Relaxed structures from a DFT study of P on Si's site next to a vacancy of C in SiC (F-43m); 3C polytype

They can include metastable forms, forms that only their symmetry keeps from distorting, and reference structures, such as a clean host or a free molecule. Many lattices were held, and may come from another functional. Learned potentials proposed many of the starting structures, and made any amorphous part.

A supercell with the defect (44 C, 1 P and 44 Si atoms, charge +2, net moment 1 μB), relaxed in HSE06:
89
Lattice="6.535 6.535 -4.3567 -6.535 4.3567 -6.535 -6.535 4.3567 6.535" pbc="T T T"
C -1.093 9.805 -9.8
Si -0.003 8.724 -8.716
Si -2.182 10.892 -8.711
C -1.08 7.603 -7.646
C -3.274 9.799 -7.617
C 1.092 9.799 -7.631
Si -4.359 6.546 -6.532
Si -2.189 8.713 -6.529
Si 2.177 8.708 -6.54
Si -4.353 10.905 -6.532
Si 0.004 10.882 -6.537
C 1.087 7.613 -5.459
C -1.085 9.793 -5.454
C -1.092 5.443 -5.444
C -5.44 5.455 -5.443
C -3.276 7.622 -5.437
C -5.467 9.794 -5.423
C -3.257 11.989 -5.445
C -5.447 14.164 -5.441
Si -4.352 4.356 -4.358
Si -0.004 4.354 -4.35
Si 2.174 6.535 -4.358
Si 0.001 8.705 -4.36
Si -2.17 10.887 -4.36
Si -6.517 10.961 -4.423
Si -4.354 13.074 -4.367
Si -6.539 6.53 -4.347
Si -2.177 6.534 -4.348
Si -4.351 8.721 -4.344
C -1.094 3.262 -3.269
C -7.621 5.443 -3.267
C -3.267 5.443 -3.268
C 1.087 5.448 -3.269
C -1.088 7.624 -3.267
C 3.268 7.625 -3.264
C -3.265 9.801 -3.269
C 1.091 9.799 -3.267
C -5.468 11.96 -3.259
C -5.451 7.629 -3.224
Si -0.005 2.179 -2.178
Si -2.176 4.352 -2.179
Si 2.163 4.37 -2.171
Si -8.698 6.53 -2.185
Si -4.336 6.512 -2.155
Si 0.002 6.539 -2.18
Si -2.171 8.714 -2.178
Si 2.179 8.712 -2.186
Si -4.351 10.88 -2.187
Si -0.001 10.889 -2.179
Si -8.78 10.961 -2.158
P -6.481 8.654 -2.123
C -1.09 1.096 -1.082
C -3.266 3.264 -1.089
C 1.089 3.267 -1.089
C -5.443 5.437 -1.086
C -1.086 5.446 -1.09
C -7.579 7.627 -1.093
C -3.263 7.623 -1.089
C 1.094 7.631 -1.081
C -9.781 9.794 -1.111
C -5.454 9.758 -1.098
C -1.091 9.807 -1.089
C -3.279 11.971 -1.095
Si -0.004 0.008 0.005
Si -2.188 2.176 0
Si -4.363 4.339 -0.008
Si -0.001 4.36 -0.01
Si -6.512 6.511 0.021
Si -2.175 6.537 -0.016
Si -8.703 8.718 0.005
Si -4.338 8.689 0.019
Si 0.005 8.731 -0.009
Si -6.543 10.878 0.006
Si -2.179 10.896 -0.001
C -1.077 3.292 1.112
C -7.623 5.441 1.087
C -3.274 5.464 1.082
C -9.799 7.62 1.078
C -5.446 7.622 1.094
C -1.106 7.638 1.08
C -3.271 9.809 1.086
Si -2.243 4.337 2.113
Si -8.714 6.528 2.176
Si -4.372 6.536 2.181
Si -2.183 8.735 2.174
C -3.245 3.292 3.282
C -5.447 5.445 3.269
C -3.276 7.636 3.25
Si -4.367 4.362 4.356

A supercell with the defect (44 C, 1 P and 44 Si atoms, charge +2, net moment 1 μB), relaxed in PBEsol:
89
Lattice="6.535 6.535 -4.3567 -6.535 4.3567 -6.535 -6.535 4.3567 6.535" pbc="T T T"
C -1.094 9.806 -9.799
Si -0.002 8.724 -8.715
Si -2.183 10.892 -8.709
C -1.079 7.601 -7.647
C -3.275 9.798 -7.615
C 1.093 9.8 -7.631
Si -4.356 6.546 -6.535
Si -2.188 8.71 -6.531
Si 2.178 8.709 -6.54
Si -4.355 10.905 -6.529
Si 0.005 10.882 -6.538
C 1.088 7.614 -5.459
C -1.084 9.792 -5.455
C -1.092 5.443 -5.444
C -5.439 5.455 -5.444
C -3.275 7.621 -5.438
C -5.469 9.792 -5.421
C -3.257 11.987 -5.444
C -5.449 14.164 -5.439
Si -4.352 4.356 -4.359
Si 2.175 6.536 -4.357
Si 0.002 8.705 -4.361
Si -2.17 10.886 -4.361
Si -6.53 10.95 -4.412
Si -4.357 13.071 -4.367
Si -0.004 4.354 -4.35
Si -6.538 6.531 -4.348
Si -2.177 6.535 -4.348
Si -4.351 8.719 -4.345
C -1.095 3.262 -3.269
C -7.62 5.442 -3.267
C -3.267 5.444 -3.268
C 1.087 5.448 -3.269
C -1.087 7.625 -3.267
C 3.268 7.626 -3.263
C -3.264 9.8 -3.27
C 1.092 9.799 -3.266
C -5.47 11.958 -3.259
C -5.453 7.631 -3.225
Si -0.006 2.179 -2.178
Si -2.176 4.353 -2.179
Si 2.165 4.368 -2.171
Si -8.698 6.53 -2.184
Si -4.337 6.513 -2.155
Si 0.003 6.539 -2.18
Si -2.171 8.714 -2.178
Si 2.181 8.714 -2.185
Si -8.768 10.949 -2.172
Si -4.351 10.879 -2.187
Si -0.001 10.889 -2.179
P -6.489 8.662 -2.131
C -1.091 1.098 -1.08
C -3.265 3.265 -1.088
C 1.09 3.266 -1.09
C -5.442 5.437 -1.086
C -1.086 5.447 -1.091
C -7.579 7.629 -1.096
C -3.264 7.625 -1.091
C 1.094 7.632 -1.08
C -9.779 9.792 -1.113
C -5.457 9.758 -1.1
C -1.091 9.808 -1.087
C -3.278 11.971 -1.095
Si -0.005 0.009 0.006
Si -2.188 2.179 0.004
Si -4.361 4.34 -0.005
Si -0.001 4.36 -0.011
Si -6.512 6.512 0.02
Si -2.176 6.538 -0.017
Si -8.703 8.717 0.004
Si -4.34 8.689 0.018
Si 0.004 8.729 -0.007
Si -6.543 10.878 0.005
Si -2.179 10.897 0
C -1.076 3.294 1.114
C -7.623 5.44 1.086
C -3.273 5.466 1.082
C -9.8 7.618 1.078
C -5.448 7.624 1.093
C -1.108 7.637 1.08
C -3.272 9.81 1.085
Si -2.231 4.351 2.127
Si -8.714 6.527 2.175
Si -4.374 6.536 2.18
Si -2.184 8.735 2.173
C -3.277 7.636 3.249
C -3.244 3.294 3.284
C -5.448 5.445 3.269
Si -4.368 4.361 4.357

A supercell with the defect (44 C, 1 P and 44 Si atoms, charge +2, net moment 1 μB), relaxed in RPBE:
89
Lattice="6.535 6.535 -4.3567 -6.535 4.3567 -6.535 -6.535 4.3567 6.535" pbc="T T T"
C -1.094 9.806 -9.8
Si -0.003 8.724 -8.716
Si -2.183 10.892 -8.709
C -1.079 7.6 -7.649
C -3.275 9.798 -7.615
C 1.093 9.8 -7.631
Si -4.355 6.546 -6.537
Si -2.188 8.709 -6.532
Si 2.178 8.709 -6.54
Si -4.356 10.904 -6.528
Si 0.005 10.882 -6.537
C 1.088 7.614 -5.458
C -1.084 9.791 -5.455
C -1.092 5.443 -5.444
C -5.438 5.455 -5.445
C -3.274 7.621 -5.438
C -5.471 9.792 -5.419
C -3.258 11.987 -5.444
C -5.449 14.164 -5.44
Si -4.352 4.356 -4.359
Si 2.175 6.536 -4.357
Si 0.002 8.705 -4.36
Si -6.538 10.944 -4.406
Si -2.169 10.885 -4.361
Si -4.358 13.07 -4.367
Si -0.004 4.355 -4.35
Si -6.538 6.53 -4.349
Si -2.177 6.535 -4.348
Si -4.35 8.719 -4.345
C -1.094 3.262 -3.269
C -7.619 5.442 -3.267
C -3.268 5.444 -3.268
C 1.088 5.447 -3.269
C -1.086 7.625 -3.267
C 3.268 7.626 -3.262
C -3.264 9.8 -3.27
C 1.092 9.799 -3.266
C -5.472 11.956 -3.258
C -5.452 7.63 -3.227
Si -0.006 2.179 -2.178
Si -2.176 4.353 -2.179
Si 2.166 4.367 -2.171
Si -8.699 6.53 -2.185
Si -4.337 6.513 -2.155
Si 0.004 6.539 -2.179
Si -2.17 8.714 -2.178
Si 2.182 8.716 -2.184
Si -8.763 10.944 -2.179
Si -4.351 10.879 -2.188
Si -0.001 10.889 -2.178
P -6.494 8.665 -2.135
C -1.091 1.099 -1.08
C -3.265 3.266 -1.088
C 1.09 3.266 -1.09
C -5.442 5.437 -1.086
C -1.086 5.447 -1.09
C -7.582 7.627 -1.095
C -3.264 7.625 -1.091
C 1.095 7.632 -1.08
C -9.777 9.792 -1.114
C -5.456 9.761 -1.1
C -1.091 9.807 -1.087
C -3.278 11.972 -1.095
Si -0.004 0.009 0.005
Si -2.188 2.18 0.005
Si -4.36 4.34 -0.004
Si -0.001 4.36 -0.01
Si -6.512 6.512 0.02
Si -2.175 6.538 -0.016
Si -8.704 8.717 0.005
Si -4.34 8.689 0.017
Si 0.005 8.729 -0.007
Si -6.543 10.879 0.006
Si -2.179 10.898 0
C -1.076 3.295 1.115
C -7.623 5.44 1.086
C -3.272 5.466 1.083
C -9.801 7.617 1.078
C -5.448 7.624 1.093
C -1.108 7.636 1.081
C -3.272 9.811 1.084
Si -2.225 4.358 2.132
Si -8.714 6.527 2.175
Si -4.373 6.536 2.181
Si -2.184 8.735 2.173
C -3.275 7.635 3.248
C -3.242 3.295 3.284
C -5.448 5.445 3.269
Si -4.368 4.361 4.357

A supercell with the defect (44 C, 1 P and 44 Si atoms, charge +2, net moment 1 μB), relaxed in r2SCAN:
89
Lattice="6.535 6.535 -4.3567 -6.535 4.3567 -6.535 -6.535 4.3567 6.535" pbc="T T T"
C -1.092 9.805 -9.8
Si -0.002 8.724 -8.714
Si -2.183 10.891 -8.712
C -1.081 7.604 -7.645
C -3.275 9.8 -7.616
C 1.093 9.8 -7.63
Si -6.538 4.364 -6.529
Si -4.358 6.547 -6.531
Si -2.189 8.714 -6.528
Si 2.177 8.708 -6.541
Si -4.353 10.907 -6.532
Si 0.005 10.883 -6.537
C 1.087 7.613 -5.459
C -1.085 9.794 -5.453
C -1.092 5.443 -5.445
C -5.439 5.455 -5.442
C -3.276 7.624 -5.437
C -5.468 9.795 -5.423
C -3.257 11.989 -5.445
C -5.447 14.164 -5.441
Si -4.351 4.356 -4.358
Si -0.005 4.352 -4.351
Si 2.173 6.534 -4.36
Si 0.002 8.706 -4.36
Si -2.17 10.887 -4.359
Si -6.522 10.958 -4.418
Si -4.353 13.075 -4.367
Si -6.539 6.529 -4.348
Si -2.177 6.536 -4.349
Si -4.352 8.722 -4.343
C -1.094 3.261 -3.269
C -7.62 5.443 -3.267
C -3.266 5.444 -3.268
C 1.085 5.448 -3.27
C -1.087 7.625 -3.268
C 3.267 7.624 -3.265
C -3.265 9.801 -3.269
C 1.092 9.799 -3.267
C -5.468 11.961 -3.259
C -5.451 7.628 -3.224
Si -0.006 2.177 -2.179
Si -2.175 4.352 -2.18
Si 2.161 4.37 -2.17
Si -8.698 6.53 -2.187
Si -4.335 6.512 -2.155
Si 0.002 6.54 -2.181
Si -2.171 8.713 -2.178
Si 2.18 8.713 -2.187
Si -4.352 10.879 -2.189
Si 0 10.888 -2.178
Si -8.776 10.958 -2.163
P -6.483 8.654 -2.124
C -1.091 1.095 -1.082
C -3.266 3.264 -1.089
C 1.088 3.267 -1.089
C -5.441 5.437 -1.086
C -1.086 5.447 -1.09
C -7.579 7.626 -1.093
C -3.262 7.623 -1.089
C 1.094 7.632 -1.082
C -9.781 9.795 -1.11
C -5.455 9.758 -1.098
C -1.09 9.807 -1.088
C -3.279 11.97 -1.095
Si -2.189 2.174 -0.001
Si -4.361 4.339 -0.006
Si -0.002 4.36 -0.01
Si -6.512 6.509 0.021
Si -2.174 6.537 -0.015
Si -8.703 8.719 0.004
Si -4.34 8.687 0.018
Si 0.005 8.73 -0.009
Si -6.545 10.878 0.005
Si -2.181 10.894 -0.001
C -1.077 3.291 1.112
C -7.623 5.44 1.087
C -3.272 5.463 1.083
C -9.799 7.62 1.078
C -5.447 7.621 1.094
C -1.106 7.638 1.08
C -3.272 9.808 1.085
Si -2.235 4.341 2.119
Si -8.715 6.527 2.175
Si -4.371 6.535 2.181
Si -2.184 8.735 2.175
C -3.244 3.293 3.282
C -5.447 5.445 3.269
C -3.277 7.637 3.252
Si -4.365 4.363 4.357
